Relaxed structures from a DFT study of these cases:
- (dimethylamino)trimethylsilane adsorbed on β-Si3N4(0001) with 6.0 Cl and 6.0 NH per nm²
- the reaction Cl* + SiMe3(NMe2) → NMe2* + SiMe3Cl (SiMe3(NMe2) = (dimethylamino)trimethylsilane) on β-Si3N4(0001) with 6.0 Cl and 6.0 NH per nm²

They can include metastable forms and reference structures, such as a clean host or a free molecule. Learned potentials proposed many of the starting structures, and made any amorphous part.

A slab (C5Cl9H42N61Si46), relaxed in r2SCAN+rVV10 with the first 60 atoms held:
163
Lattice="13.1581 0 0 -6.5791 11.3953 0 0 0 30" pbc="T T F"
H 10.907 0.976 6
H 6.859 1.361 6
H 1.971 1.461 6
H 4.328 4.775 6
H 0.28 5.159 6
H 8.55 5.26 6
H -2.251 8.573 6
H 6.859 8.958 6
H 1.971 9.058 6
H 4.546 1.866 6.36
H -0.657 2.727 6.36
H 9.268 3.005 6.359
H -2.033 5.664 6.36
H 5.922 6.525 6.36
H 2.69 6.803 6.359
H 4.546 9.463 6.36
H -0.657 10.323 6.36
H -3.89 10.602 6.359
N 8.772 0 7.197
Si 10.487 0.212 7.197
Si 7.731 1.378 7.197
Si 1.52 2.207 7.197
N -0.203 2.392 7.197
N 4.609 2.426 7.197
N 8.752 2.779 7.197
N 2.193 3.798 7.197
Si 3.908 4.011 7.197
Si 1.152 5.177 7.197
Si 8.099 6.006 7.197
N -1.97 6.225 7.197
N 6.376 6.19 7.197
N 2.173 6.577 7.197
N -4.386 7.597 7.197
Si -2.672 7.809 7.197
Si 7.731 8.975 7.197
Si 1.52 9.804 7.197
N -0.203 9.989 7.197
N 4.609 10.023 7.197
N -4.406 10.375 7.197
N 4.386 0 8.649
N 10.985 1.02 8.649
N 1.97 1.372 8.649
N 6.782 1.406 8.649
Si 5.059 1.591 8.649
Si -1.152 2.42 8.649
Si 9.251 3.586 8.649
N -2.193 3.798 8.649
N 4.406 4.818 8.649
N 0.203 5.205 8.649
N 8.549 5.171 8.649
Si -1.52 5.39 8.649
Si 5.427 6.218 8.649
Si 2.672 7.384 8.649
N 4.386 7.597 8.649
N -2.173 8.617 8.649
N 1.97 8.969 8.649
N 6.782 9.003 8.649
Si 5.059 9.188 8.649
Si -1.152 10.017 8.649
Si -3.908 11.183 8.649
N 8.772 0 10.105
Si 10.489 0.205 10.098
Si 7.735 1.384 10.098
Si 1.513 2.209 10.098
N -0.214 2.39 10.097
N 4.617 2.419 10.098
N 8.755 2.79 10.097
N 2.193 3.799 10.105
Si 3.91 4.004 10.098
Si 1.157 5.183 10.098
Si 8.091 6.008 10.098
N -1.963 6.217 10.097
N 6.364 6.187 10.098
N 2.177 6.588 10.098
N -4.386 7.597 10.106
Si -2.67 7.802 10.098
Si 7.736 8.981 10.099
Si 1.512 9.806 10.099
N -0.214 9.987 10.098
N 4.617 10.015 10.098
N -4.403 10.386 10.098
N 1.982 1.383 11.549
N 6.786 1.39 11.549
N 4.386 0 11.647
N 10.969 1.025 11.55
Si 5.069 1.588 11.559
Si -1.16 2.413 11.557
Si 9.249 3.596 11.556
N -2.193 3.798 11.645
N 4.389 4.824 11.551
N 0.207 5.189 11.55
N 8.561 5.182 11.551
Si -1.51 5.385 11.556
Si 5.419 6.212 11.558
Si 2.669 7.396 11.558
N 4.386 7.597 11.648
N -2.189 8.622 11.551
N 1.982 8.981 11.552
N 6.786 8.987 11.552
Si 5.07 9.185 11.558
Si -1.16 10.01 11.558
Si -3.909 11.194 11.557
N -0.142 2.394 12.921
N 4.576 2.479 12.923
N 8.724 2.724 12.92
N 6.437 6.191 12.922
N -2.002 6.276 12.921
N 2.141 6.525 12.923
N -0.142 9.99 12.923
N 4.579 10.078 12.923
N -4.434 10.32 12.922
Si 10.465 0.221 12.993
Si 7.735 1.357 12.991
Si 1.537 2.222 12.991
Si 3.885 4.018 12.992
Si 1.156 5.155 12.992
Si 8.116 6.02 12.993
Si -2.693 7.815 12.992
Si 7.736 8.953 12.994
Si 1.536 9.82 12.994
N 8.772 0 13.06
N 2.192 3.8 13.059
N -4.386 7.596 13.061
H 4.571 1.953 13.789
H -0.598 2.659 13.784
H 9.179 2.989 13.784
H -2.001 5.749 13.785
H 5.982 6.461 13.785
H 2.599 6.788 13.787
H 4.579 9.55 13.787
H -0.599 10.263 13.784
H -3.976 10.586 13.785
Cl 10.967 1.1 14.797
Cl 2.055 1.35 14.788
Cl 6.716 1.358 14.786
Cl 4.387 4.899 14.796
Cl 0.145 5.148 14.798
Cl 8.623 5.145 14.798
Cl -2.185 8.688 14.796
Cl 2.042 8.949 14.801
Cl 6.729 8.952 14.801
H -0.548 10.511 16.585
H -3.788 10.555 16.604
H 3.226 3.214 17.173
H 5.669 3.203 17.166
N 4.443 1.586 17.71
H 6.538 1.78 17.74
C -3.692 10.49 17.69
C -0.627 10.46 17.672
H 2.351 1.803 17.763
C 3.253 2.398 17.903
C 5.644 2.384 17.893
H -3.655 9.429 17.95
H -0.672 9.404 17.951
H -4.603 10.898 18.132
H 0.298 10.863 18.09
Si -2.147 11.344 18.305
H 5.703 2.834 18.898
H 3.211 2.852 18.907
C -2.138 11.288 20.18
H 3.563 0.394 20.595
H 5.327 0.386 20.588
H -2.142 10.26 20.553

A slab (C5Cl9H42N61Si46), relaxed in r2SCAN+rVV10 with the first 60 atoms held:
163
Lattice="13.1581 0 0 -6.5791 11.3953 0 0 0 30" pbc="T T F"
H 10.907 0.976 6
H 6.859 1.361 6
H 1.971 1.461 6
H 4.328 4.775 6
H 0.28 5.159 6
H 8.55 5.26 6
H -2.251 8.573 6
H 6.859 8.958 6
H 1.971 9.058 6
H 4.546 1.866 6.36
H -0.657 2.727 6.36
H 9.268 3.005 6.359
H -2.033 5.664 6.36
H 5.922 6.525 6.36
H 2.69 6.803 6.359
H 4.546 9.463 6.36
H -0.657 10.323 6.36
H -3.89 10.602 6.359
N 8.772 0 7.197
Si 10.487 0.212 7.197
Si 7.731 1.378 7.197
Si 1.52 2.207 7.197
N -0.203 2.392 7.197
N 4.609 2.426 7.197
N 8.752 2.779 7.197
N 2.193 3.798 7.197
Si 3.908 4.011 7.197
Si 1.152 5.177 7.197
Si 8.099 6.006 7.197
N -1.97 6.225 7.197
N 6.376 6.19 7.197
N 2.173 6.577 7.197
N -4.386 7.597 7.197
Si -2.672 7.809 7.197
Si 7.731 8.975 7.197
Si 1.52 9.804 7.197
N -0.203 9.989 7.197
N 4.609 10.023 7.197
N -4.406 10.375 7.197
N 4.386 0 8.649
N 10.985 1.02 8.649
N 1.97 1.372 8.649
N 6.782 1.406 8.649
Si 5.059 1.591 8.649
Si -1.152 2.42 8.649
Si 9.251 3.586 8.649
N -2.193 3.798 8.649
N 4.406 4.818 8.649
N 0.203 5.205 8.649
N 8.549 5.171 8.649
Si -1.52 5.39 8.649
Si 5.427 6.218 8.649
Si 2.672 7.384 8.649
N 4.386 7.597 8.649
N -2.173 8.617 8.649
N 1.97 8.969 8.649
N 6.782 9.003 8.649
Si 5.059 9.188 8.649
Si -1.152 10.017 8.649
Si -3.908 11.183 8.649
N 8.772 0 10.106
Si 10.489 0.205 10.098
Si 7.735 1.384 10.098
Si 1.513 2.209 10.098
N -0.214 2.388 10.097
N 4.619 2.419 10.098
N 8.753 2.79 10.097
N 2.193 3.799 10.105
Si 3.91 4.004 10.099
Si 1.157 5.182 10.098
Si 8.092 6.008 10.098
N -1.962 6.217 10.097
N 6.364 6.186 10.098
N 2.176 6.588 10.098
N -4.386 7.597 10.106
Si -2.67 7.803 10.098
Si 7.736 8.981 10.099
Si 1.513 9.807 10.098
N -0.214 9.987 10.098
N 4.618 10.015 10.098
N -4.404 10.387 10.098
N 0.207 5.188 11.549
N -2.189 8.623 11.549
N 4.386 0.001 11.648
N 10.968 1.025 11.551
N 1.982 1.384 11.551
N 6.786 1.39 11.551
Si 5.07 1.588 11.558
Si -1.161 2.413 11.556
Si 9.249 3.597 11.556
N -2.193 3.798 11.645
N 4.39 4.824 11.552
N 8.562 5.183 11.55
Si -1.51 5.385 11.556
Si 5.42 6.211 11.558
Si 2.67 7.395 11.558
N 4.386 7.597 11.649
N 1.984 8.981 11.55
N 6.787 8.987 11.552
Si 5.07 9.184 11.558
Si -1.161 10.01 11.557
Si -3.91 11.194 11.558
N -0.144 2.395 12.92
N 4.578 2.479 12.924
N 8.724 2.726 12.921
N 6.439 6.189 12.923
N -2.002 6.277 12.919
N 2.141 6.524 12.922
N -0.141 9.991 12.922
N 4.579 10.077 12.923
N -4.435 10.323 12.924
Si 10.466 0.221 12.993
Si 7.737 1.358 12.992
Si 1.534 2.223 12.992
Si 3.885 4.017 12.993
Si 1.156 5.154 12.99
Si 8.118 6.022 12.992
Si -2.69 7.818 12.993
Si 7.737 8.954 12.994
Si 1.537 9.821 12.991
N 8.773 0.001 13.062
N 2.193 3.799 13.058
N -4.385 7.598 13.06
H 4.569 1.948 13.786
H -0.601 2.659 13.784
H 9.18 2.991 13.784
H -1.996 5.752 13.784
H 5.982 6.456 13.786
H 2.604 6.782 13.785
H 4.58 9.55 13.787
H -0.6 10.244 13.788
H -3.977 10.586 13.788
Cl 10.966 1.097 14.799
Cl 2.042 1.353 14.794
Cl 6.729 1.361 14.796
Cl 4.386 4.897 14.798
Cl 0.143 5.145 14.795
Cl 8.63 5.149 14.798
Cl -2.179 8.687 14.793
Cl 2.042 8.943 14.797
Cl 6.728 8.949 14.801
H -2.084 11.321 16.175
H -0.471 7.208 16.901
H 0.9 10.741 17.038
C 4.224 0.055 17.225
H -3.399 11.144 17.333
H -2.898 7.43 17.374
H 4.274 1.124 17.453
H 0.644 8.382 17.602
C -0.29 7.85 17.774
N -1.384 8.776 17.959
C 0.557 10.964 18.051
H 7.233 0.648 18.198
C -2.642 8.103 18.204
H -3.457 8.823 18.302
Si -1.217 10.455 18.333
H -0.152 7.189 18.643
H 1.237 10.477 18.753
H -2.615 7.499 19.123
C -1.703 10.817 20.107
H 4.96 0.489 20.331
H -2.738 10.526 20.302
H -1.069 10.276 20.813

A slab (C5Cl9H42N61Si46), relaxed in r2SCAN+rVV10 with the first 60 atoms held:
163
Lattice="13.1581 0 0 -6.5791 11.3953 0 0 0 30" pbc="T T F"
H 10.907 0.976 6
H 6.859 1.361 6
H 1.971 1.461 6
H 4.328 4.775 6
H 0.28 5.159 6
H 8.55 5.26 6
H -2.251 8.573 6
H 6.859 8.958 6
H 1.971 9.058 6
H 4.546 1.866 6.36
H -0.657 2.727 6.36
H 9.268 3.005 6.359
H -2.033 5.664 6.36
H 5.922 6.525 6.36
H 2.69 6.803 6.359
H 4.546 9.463 6.36
H -0.657 10.323 6.36
H -3.89 10.602 6.359
N 8.772 0 7.197
Si 10.487 0.212 7.197
Si 7.731 1.378 7.197
Si 1.52 2.207 7.197
N -0.203 2.392 7.197
N 4.609 2.426 7.197
N 8.752 2.779 7.197
N 2.193 3.798 7.197
Si 3.908 4.011 7.197
Si 1.152 5.177 7.197
Si 8.099 6.006 7.197
N -1.97 6.225 7.197
N 6.376 6.19 7.197
N 2.173 6.577 7.197
N -4.386 7.597 7.197
Si -2.672 7.809 7.197
Si 7.731 8.975 7.197
Si 1.52 9.804 7.197
N -0.203 9.989 7.197
N 4.609 10.023 7.197
N -4.406 10.375 7.197
N 4.386 0 8.649
N 10.985 1.02 8.649
N 1.97 1.372 8.649
N 6.782 1.406 8.649
Si 5.059 1.591 8.649
Si -1.152 2.42 8.649
Si 9.251 3.586 8.649
N -2.193 3.798 8.649
N 4.406 4.818 8.649
N 0.203 5.205 8.649
N 8.549 5.171 8.649
Si -1.52 5.39 8.649
Si 5.427 6.218 8.649
Si 2.672 7.384 8.649
N 4.386 7.597 8.649
N -2.173 8.617 8.649
N 1.97 8.969 8.649
N 6.782 9.003 8.649
Si 5.059 9.188 8.649
Si -1.152 10.017 8.649
Si -3.908 11.183 8.649
N 8.772 0 10.106
Si 10.489 0.206 10.099
Si 7.736 1.384 10.098
Si 1.513 2.209 10.098
N -0.214 2.39 10.097
N 4.618 2.419 10.098
N 8.755 2.79 10.098
N 2.193 3.799 10.105
Si 3.909 4.004 10.099
Si 1.157 5.182 10.098
Si 8.092 6.007 10.099
N -1.963 6.217 10.098
N 6.365 6.187 10.098
N 2.177 6.588 10.098
N -4.386 7.597 10.105
Si -2.67 7.802 10.098
Si 7.736 8.981 10.098
Si 1.512 9.806 10.098
N -0.214 9.987 10.098
N 4.616 10.015 10.098
N -4.403 10.386 10.098
N 1.982 1.384 11.549
N -2.189 8.623 11.549
N 6.785 8.986 11.549
N 4.385 0 11.648
N 10.969 1.026 11.551
N 6.786 1.39 11.551
Si 5.069 1.587 11.558
Si -1.16 2.413 11.557
Si 9.249 3.597 11.557
N -2.193 3.798 11.647
N 4.39 4.823 11.551
N 0.207 5.189 11.55
N 8.562 5.182 11.551
Si -1.51 5.386 11.557
Si 5.419 6.211 11.558
Si 2.67 7.395 11.558
N 4.386 7.596 11.648
N 1.983 8.981 11.551
Si 5.069 9.184 11.557
Si -1.161 10.011 11.557
Si -3.91 11.193 11.559
N -0.141 2.394 12.922
N 4.579 2.48 12.923
N 8.722 2.726 12.923
N 6.437 6.188 12.923
N -2.002 6.278 12.921
N 2.142 6.524 12.923
N -0.141 9.992 12.922
N 4.576 10.076 12.921
N -4.438 10.321 12.924
Si 10.466 0.221 12.994
Si 7.736 1.357 12.992
Si 1.538 2.222 12.992
Si 3.886 4.018 12.993
Si 1.156 5.155 12.992
Si 8.116 6.02 12.993
Si -2.694 7.817 12.99
Si 7.735 8.952 12.991
Si 1.537 9.821 12.993
N 8.773 0.001 13.062
N 2.193 3.799 13.059
N -4.387 7.596 13.06
H 4.562 1.946 13.783
H -0.597 2.66 13.785
H 9.178 2.991 13.787
H -2.001 5.752 13.785
H 5.981 6.454 13.786
H 2.602 6.785 13.786
H 4.575 9.548 13.784
H -0.599 10.256 13.785
H -3.978 10.58 13.788
Cl 10.974 1.092 14.8
Cl 2.062 1.344 14.783
Cl 6.723 1.354 14.797
Cl 4.386 4.894 14.8
Cl 0.143 5.148 14.797
Cl 8.627 5.151 14.8
Cl -2.192 8.704 14.786
Cl 2.043 8.947 14.799
Cl 6.715 8.94 14.792
H -6.004 11.182 16.763
H 4.42 1.575 16.915
H -4.29 8.441 16.928
H -1.012 10.806 16.877
H -1.784 9.4 17.615
N -2.942 11.155 17.637
C 3.808 1.199 17.744
H 2.846 1.709 17.698
C -1.658 10.479 17.701
C -5.879 11.263 17.844
C -4.354 8.609 18.005
H 0.665 0.927 18.108
H 6.416 10.786 18.316
H 7.864 8.173 18.352
Si -4.313 10.427 18.43
H -3.546 8.051 18.484
H -1.116 10.686 18.638
H 4.31 1.496 18.679
C -4.205 10.613 20.294
H 2.407 0.271 20.587
H -3.308 10.132 20.692
H -5.067 10.162 20.793

A slab (C5Cl9H42N61Si46), relaxed in r2SCAN+rVV10 with the first 60 atoms held:
163
Lattice="13.1581 0 0 -6.5791 11.3953 0 0 0 30" pbc="T T F"
H 10.907 0.976 6
H 6.859 1.361 6
H 1.971 1.461 6
H 4.328 4.775 6
H 0.28 5.159 6
H 8.55 5.26 6
H -2.251 8.573 6
H 6.859 8.958 6
H 1.971 9.058 6
H 4.546 1.866 6.36
H -0.657 2.727 6.36
H 9.268 3.005 6.359
H -2.033 5.664 6.36
H 5.922 6.525 6.36
H 2.69 6.803 6.359
H 4.546 9.463 6.36
H -0.657 10.323 6.36
H -3.89 10.602 6.359
N 8.772 0 7.197
Si 10.487 0.212 7.197
Si 7.731 1.378 7.197
Si 1.52 2.207 7.197
N -0.203 2.392 7.197
N 4.609 2.426 7.197
N 8.752 2.779 7.197
N 2.193 3.798 7.197
Si 3.908 4.011 7.197
Si 1.152 5.177 7.197
Si 8.099 6.006 7.197
N -1.97 6.225 7.197
N 6.376 6.19 7.197
N 2.173 6.577 7.197
N -4.386 7.597 7.197
Si -2.672 7.809 7.197
Si 7.731 8.975 7.197
Si 1.52 9.804 7.197
N -0.203 9.989 7.197
N 4.609 10.023 7.197
N -4.406 10.375 7.197
N 4.386 0 8.649
N 10.985 1.02 8.649
N 1.97 1.372 8.649
N 6.782 1.406 8.649
Si 5.059 1.591 8.649
Si -1.152 2.42 8.649
Si 9.251 3.586 8.649
N -2.193 3.798 8.649
N 4.406 4.818 8.649
N 0.203 5.205 8.649
N 8.549 5.171 8.649
Si -1.52 5.39 8.649
Si 5.427 6.218 8.649
Si 2.672 7.384 8.649
N 4.386 7.597 8.649
N -2.173 8.617 8.649
N 1.97 8.969 8.649
N 6.782 9.003 8.649
Si 5.059 9.188 8.649
Si -1.152 10.017 8.649
Si -3.908 11.183 8.649
N 8.772 0 10.103
Si 10.488 0.206 10.097
Si 7.736 1.384 10.097
Si 1.513 2.21 10.098
N -0.214 2.39 10.098
N 4.617 2.419 10.097
N 8.753 2.791 10.098
N 2.193 3.799 10.105
Si 3.909 4.004 10.098
Si 1.156 5.182 10.098
Si 8.092 6.007 10.099
N -1.963 6.216 10.098
N 6.365 6.186 10.098
N 2.176 6.588 10.097
N -4.386 7.597 10.106
Si -2.67 7.802 10.099
Si 7.735 8.981 10.099
Si 1.513 9.806 10.098
N -0.215 9.985 10.098
N 4.618 10.016 10.097
N -4.404 10.387 10.098
N 10.967 1.027 11.547
N 6.785 1.389 11.549
N 1.984 8.98 11.55
N 4.386 -0.001 11.649
N 1.984 1.384 11.55
Si 5.068 1.587 11.557
Si -1.161 2.413 11.558
Si 9.247 3.596 11.559
N -2.194 3.798 11.65
N 4.39 4.824 11.55
N 0.206 5.188 11.551
N 8.561 5.182 11.552
Si -1.51 5.386 11.559
Si 5.419 6.212 11.557
Si 2.671 7.395 11.556
N 4.387 7.597 11.647
N -2.191 8.622 11.551
N 6.786 8.987 11.551
Si 5.069 9.185 11.557
Si -1.16 10.009 11.558
Si -3.91 11.194 11.557
N -0.142 2.39 12.923
N 4.578 2.48 12.921
N 8.717 2.725 12.923
N 6.436 6.192 12.923
N -2.002 6.278 12.924
N 2.144 6.524 12.921
N -0.141 9.985 12.922
N 4.577 10.078 12.92
N -4.437 10.322 12.923
Si 10.465 0.223 12.991
Si 7.733 1.354 12.99
Si 1.537 2.223 12.991
Si 3.885 4.019 12.992
Si 1.157 5.156 12.992
Si 8.115 6.02 12.995
Si -2.694 7.817 12.994
Si 7.734 8.954 12.994
Si 1.538 9.82 12.991
N 8.771 0 13.057
N 2.193 3.799 13.059
N 8.771 7.597 13.064
H 4.572 1.951 13.783
H -0.601 2.639 13.791
H 9.185 2.978 13.785
H -2.003 5.75 13.788
H 5.979 6.456 13.786
H 2.599 6.79 13.785
H 4.576 9.552 13.785
H -0.597 10.251 13.785
H -3.975 10.583 13.785
Cl 10.958 1.097 14.793
Cl 6.713 1.341 14.791
Cl 2.05 1.351 14.796
Cl 4.387 4.896 14.797
Cl 8.624 5.145 14.799
Cl 0.149 5.153 14.795
Cl -2.193 8.697 14.798
Cl 2.052 8.95 14.799
Cl 6.724 8.957 14.801
H -2.084 3.784 16.341
H -0.014 0.446 16.989
H 8.554 1.958 16.979
H 4.558 10.532 17.145
C -1.985 3.96 17.415
H -0.934 4.173 17.622
H 0.062 2.046 17.732
H -2.551 4.864 17.657
C -0.35 1.042 17.847
N 11.362 1.079 17.897
H 3.119 11.195 17.921
C 8.703 2.273 18.014
C 4.207 11.151 17.981
H 8.172 3.219 18.153
Si 10.517 2.506 18.393
H 8.226 1.535 18.662
H 0.092 0.595 18.751
H 4.479 10.627 18.911
C 10.733 2.879 20.218
H -1.371 3.019 20.47
H 10.202 3.789 20.509
H 10.353 2.062 20.837

A slab (C5Cl9H42N61Si46), relaxed in r2SCAN+rVV10 with the first 60 atoms held:
163
Lattice="13.1581 0 0 -6.5791 11.3953 0 0 0 30" pbc="T T F"
H 10.907 0.976 6
H 6.859 1.361 6
H 1.971 1.461 6
H 4.328 4.775 6
H 0.28 5.159 6
H 8.55 5.26 6
H -2.251 8.573 6
H 6.859 8.958 6
H 1.971 9.058 6
H 4.546 1.866 6.36
H -0.657 2.727 6.36
H 9.268 3.005 6.359
H -2.033 5.664 6.36
H 5.922 6.525 6.36
H 2.69 6.803 6.359
H 4.546 9.463 6.36
H -0.657 10.323 6.36
H -3.89 10.602 6.359
N 8.772 0 7.197
Si 10.487 0.212 7.197
Si 7.731 1.378 7.197
Si 1.52 2.207 7.197
N -0.203 2.392 7.197
N 4.609 2.426 7.197
N 8.752 2.779 7.197
N 2.193 3.798 7.197
Si 3.908 4.011 7.197
Si 1.152 5.177 7.197
Si 8.099 6.006 7.197
N -1.97 6.225 7.197
N 6.376 6.19 7.197
N 2.173 6.577 7.197
N -4.386 7.597 7.197
Si -2.672 7.809 7.197
Si 7.731 8.975 7.197
Si 1.52 9.804 7.197
N -0.203 9.989 7.197
N 4.609 10.023 7.197
N -4.406 10.375 7.197
N 4.386 0 8.649
N 10.985 1.02 8.649
N 1.97 1.372 8.649
N 6.782 1.406 8.649
Si 5.059 1.591 8.649
Si -1.152 2.42 8.649
Si 9.251 3.586 8.649
N -2.193 3.798 8.649
N 4.406 4.818 8.649
N 0.203 5.205 8.649
N 8.549 5.171 8.649
Si -1.52 5.39 8.649
Si 5.427 6.218 8.649
Si 2.672 7.384 8.649
N 4.386 7.597 8.649
N -2.173 8.617 8.649
N 1.97 8.969 8.649
N 6.782 9.003 8.649
Si 5.059 9.188 8.649
Si -1.152 10.017 8.649
Si -3.908 11.183 8.649
N 8.772 0.001 10.106
Si 10.488 0.206 10.098
Si 7.735 1.384 10.098
Si 1.513 2.209 10.098
N -0.214 2.389 10.098
N 4.618 2.419 10.098
N 8.754 2.79 10.098
N 2.193 3.799 10.106
Si 3.91 4.004 10.099
Si 1.157 5.182 10.098
Si 8.092 6.008 10.098
N -1.963 6.216 10.097
N 6.364 6.187 10.098
N 2.177 6.587 10.098
N -4.387 7.597 10.105
Si -2.67 7.802 10.097
Si 7.736 8.981 10.098
Si 1.513 9.807 10.098
N -0.214 9.988 10.097
N 4.616 10.015 10.098
N -4.403 10.387 10.098
N 0.206 5.188 11.55
N -2.19 8.624 11.546
N 4.386 0.001 11.648
N 10.968 1.026 11.551
N 1.982 1.384 11.551
N 6.785 1.39 11.551
Si 5.069 1.587 11.558
Si -1.16 2.413 11.557
Si 9.248 3.597 11.558
N -2.193 3.798 11.647
N 4.39 4.824 11.551
N 8.562 5.182 11.551
Si -1.511 5.386 11.557
Si 5.42 6.211 11.559
Si 2.67 7.395 11.558
N 4.387 7.597 11.649
N 1.984 8.981 11.55
N 6.785 8.988 11.55
Si 5.069 9.184 11.558
Si -1.16 10.01 11.557
Si -3.909 11.194 11.558
N -0.142 2.393 12.922
N 4.578 2.48 12.923
N 8.72 2.726 12.923
N 6.439 6.189 12.923
N -2.003 6.279 12.919
N 2.142 6.523 12.922
N -0.141 9.989 12.921
N 4.577 10.077 12.922
N -4.437 10.323 12.923
Si 10.464 0.221 12.993
Si 7.735 1.357 12.993
Si 1.537 2.222 12.993
Si 3.885 4.019 12.993
Si 1.155 5.154 12.992
Si 8.118 6.023 12.993
Si -2.691 7.821 12.99
Si 7.736 8.954 12.992
Si 1.537 9.819 12.992
N 8.772 0 13.061
N 2.192 3.799 13.061
N -4.386 7.599 13.058
H 4.572 1.95 13.785
H -0.599 2.661 13.785
H 9.177 2.991 13.787
H -2 5.755 13.784
H 5.983 6.456 13.786
H 2.602 6.784 13.785
H 4.576 9.549 13.785
H -0.602 10.238 13.788
H -3.968 10.576 13.784
Cl 10.966 1.099 14.797
Cl 2.048 1.349 14.797
Cl 6.723 1.353 14.798
Cl 4.386 4.898 14.797
Cl 0.144 5.15 14.797
Cl 8.633 5.155 14.8
Cl -2.19 8.698 14.787
Cl 2.046 8.945 14.797
Cl 6.722 8.951 14.796
H -2.304 11.314 16.526
H -4.354 7.975 16.85
H -0.114 10.352 16.785
H -1.423 6.682 16.954
H -3.687 10.624 17.382
C -2.623 10.849 17.471
N -1.86 9.646 17.718
C -0.434 9.899 17.733
C -4.294 8.037 17.938
H 0.123 8.969 17.853
C -1.518 6.761 18.039
H 4.082 0.212 18.26
H 8.465 7.104 18.345
H -4.955 8.84 18.27
H -2.009 5.853 18.401
H -0.513 6.773 18.465
Si -2.531 8.261 18.515
H -0.132 10.586 18.54
C -2.514 8.43 20.383
H -3.106 9.29 20.707
H -1.497 8.568 20.759
H -2.927 7.542 20.87

A slab (C5Cl9H42N61Si46), relaxed in r2SCAN+rVV10 with the first 60 atoms held:
163
Lattice="13.1581 0 0 -6.5791 11.3953 0 0 0 30" pbc="T T F"
H 10.907 0.976 6
H 6.859 1.361 6
H 1.971 1.461 6
H 4.328 4.775 6
H 0.28 5.159 6
H 8.55 5.26 6
H -2.251 8.573 6
H 6.859 8.958 6
H 1.971 9.058 6
H 4.546 1.866 6.36
H -0.657 2.727 6.36
H 9.268 3.005 6.359
H -2.033 5.664 6.36
H 5.922 6.525 6.36
H 2.69 6.803 6.359
H 4.546 9.463 6.36
H -0.657 10.323 6.36
H -3.89 10.602 6.359
N 8.772 0 7.197
Si 10.487 0.212 7.197
Si 7.731 1.378 7.197
Si 1.52 2.207 7.197
N -0.203 2.392 7.197
N 4.609 2.426 7.197
N 8.752 2.779 7.197
N 2.193 3.798 7.197
Si 3.908 4.011 7.197
Si 1.152 5.177 7.197
Si 8.099 6.006 7.197
N -1.97 6.225 7.197
N 6.376 6.19 7.197
N 2.173 6.577 7.197
N -4.386 7.597 7.197
Si -2.672 7.809 7.197
Si 7.731 8.975 7.197
Si 1.52 9.804 7.197
N -0.203 9.989 7.197
N 4.609 10.023 7.197
N -4.406 10.375 7.197
N 4.386 0 8.649
N 10.985 1.02 8.649
N 1.97 1.372 8.649
N 6.782 1.406 8.649
Si 5.059 1.591 8.649
Si -1.152 2.42 8.649
Si 9.251 3.586 8.649
N -2.193 3.798 8.649
N 4.406 4.818 8.649
N 0.203 5.205 8.649
N 8.549 5.171 8.649
Si -1.52 5.39 8.649
Si 5.427 6.218 8.649
Si 2.672 7.384 8.649
N 4.386 7.597 8.649
N -2.173 8.617 8.649
N 1.97 8.969 8.649
N 6.782 9.003 8.649
Si 5.059 9.188 8.649
Si -1.152 10.017 8.649
Si -3.908 11.183 8.649
N 8.772 0 10.106
Si 10.488 0.205 10.099
Si 7.735 1.384 10.099
Si 1.512 2.209 10.098
N -0.215 2.388 10.098
N 4.619 2.419 10.098
N 8.754 2.79 10.098
N 2.193 3.798 10.104
Si 3.909 4.004 10.097
Si 1.157 5.182 10.097
Si 8.091 6.008 10.099
N -1.963 6.216 10.098
N 6.365 6.187 10.098
N 2.175 6.588 10.098
N -4.386 7.597 10.106
Si -2.67 7.803 10.098
Si 7.736 8.981 10.098
Si 1.513 9.806 10.099
N -0.214 9.986 10.098
N 4.617 10.015 10.098
N -4.403 10.386 10.097
N 1.984 1.383 11.549
N 4.388 4.825 11.547
N 0.205 5.187 11.549
N 4.388 0.001 11.645
N 10.967 1.025 11.552
N 6.786 1.39 11.552
Si 5.07 1.588 11.557
Si -1.16 2.412 11.558
Si 9.248 3.597 11.558
N -2.193 3.797 11.648
N 8.562 5.183 11.552
Si -1.511 5.385 11.557
Si 5.418 6.212 11.557
Si 2.668 7.395 11.558
N 4.385 7.597 11.649
N -2.189 8.622 11.551
N 1.982 8.981 11.552
N 6.786 8.987 11.55
Si 5.069 9.184 11.559
Si -1.16 10.01 11.557
Si -3.907 11.194 11.555
N -0.141 2.388 12.922
N 4.578 2.481 12.921
N 8.721 2.725 12.924
N 6.436 6.192 12.923
N -2.002 6.278 12.922
N 2.137 6.524 12.923
N -0.142 9.99 12.923
N 4.577 10.076 12.924
N -4.431 10.322 12.919
Si 10.464 0.219 12.994
Si 7.735 1.356 12.994
Si 1.538 2.222 12.991
Si 3.886 4.021 12.991
Si 1.155 5.152 12.99
Si 8.114 6.023 12.993
Si -2.693 7.817 12.992
Si 7.737 8.956 12.991
Si 1.536 9.819 12.995
N 8.771 0 13.064
N 2.192 3.797 13.056
N -4.386 7.597 13.059
H 4.579 1.956 13.786
H -0.598 2.652 13.786
H 9.18 2.988 13.787
H -2.005 5.75 13.785
H 5.978 6.45 13.788
H 2.604 6.778 13.785
H 4.58 9.549 13.789
H -0.601 10.252 13.786
H -3.978 10.588 13.784
Cl 10.967 1.097 14.799
Cl 2.049 1.35 14.798
Cl 6.722 1.356 14.8
Cl 4.374 4.903 14.79
Cl 0.137 5.137 14.793
Cl 8.617 5.15 14.802
Cl -2.191 8.693 14.798
Cl 2.043 8.943 14.8
Cl 6.732 8.96 14.793
H 4.49 7.523 16.259
H 1.752 6.228 16.982
H 3.839 3.038 17.059
H 6.108 3.96 17.172
C 4.694 7.696 17.318
H 5.777 7.666 17.454
H 4.364 8.711 17.559
H 2.498 3.935 17.771
C 3.546 3.672 17.908
C 5.782 4.536 18.05
N 4.373 4.855 17.96
C 1.971 6.522 18.011
H 6.386 5.445 18.088
H 1.623 7.55 18.141
Si 3.8 6.434 18.373
H 1.378 5.89 18.676
H 3.631 3.058 18.818
H 6.018 3.938 18.943
C 4.115 6.861 20.171
H 5.18 6.803 20.409
H 3.784 7.876 20.404
H 3.59 6.176 20.842
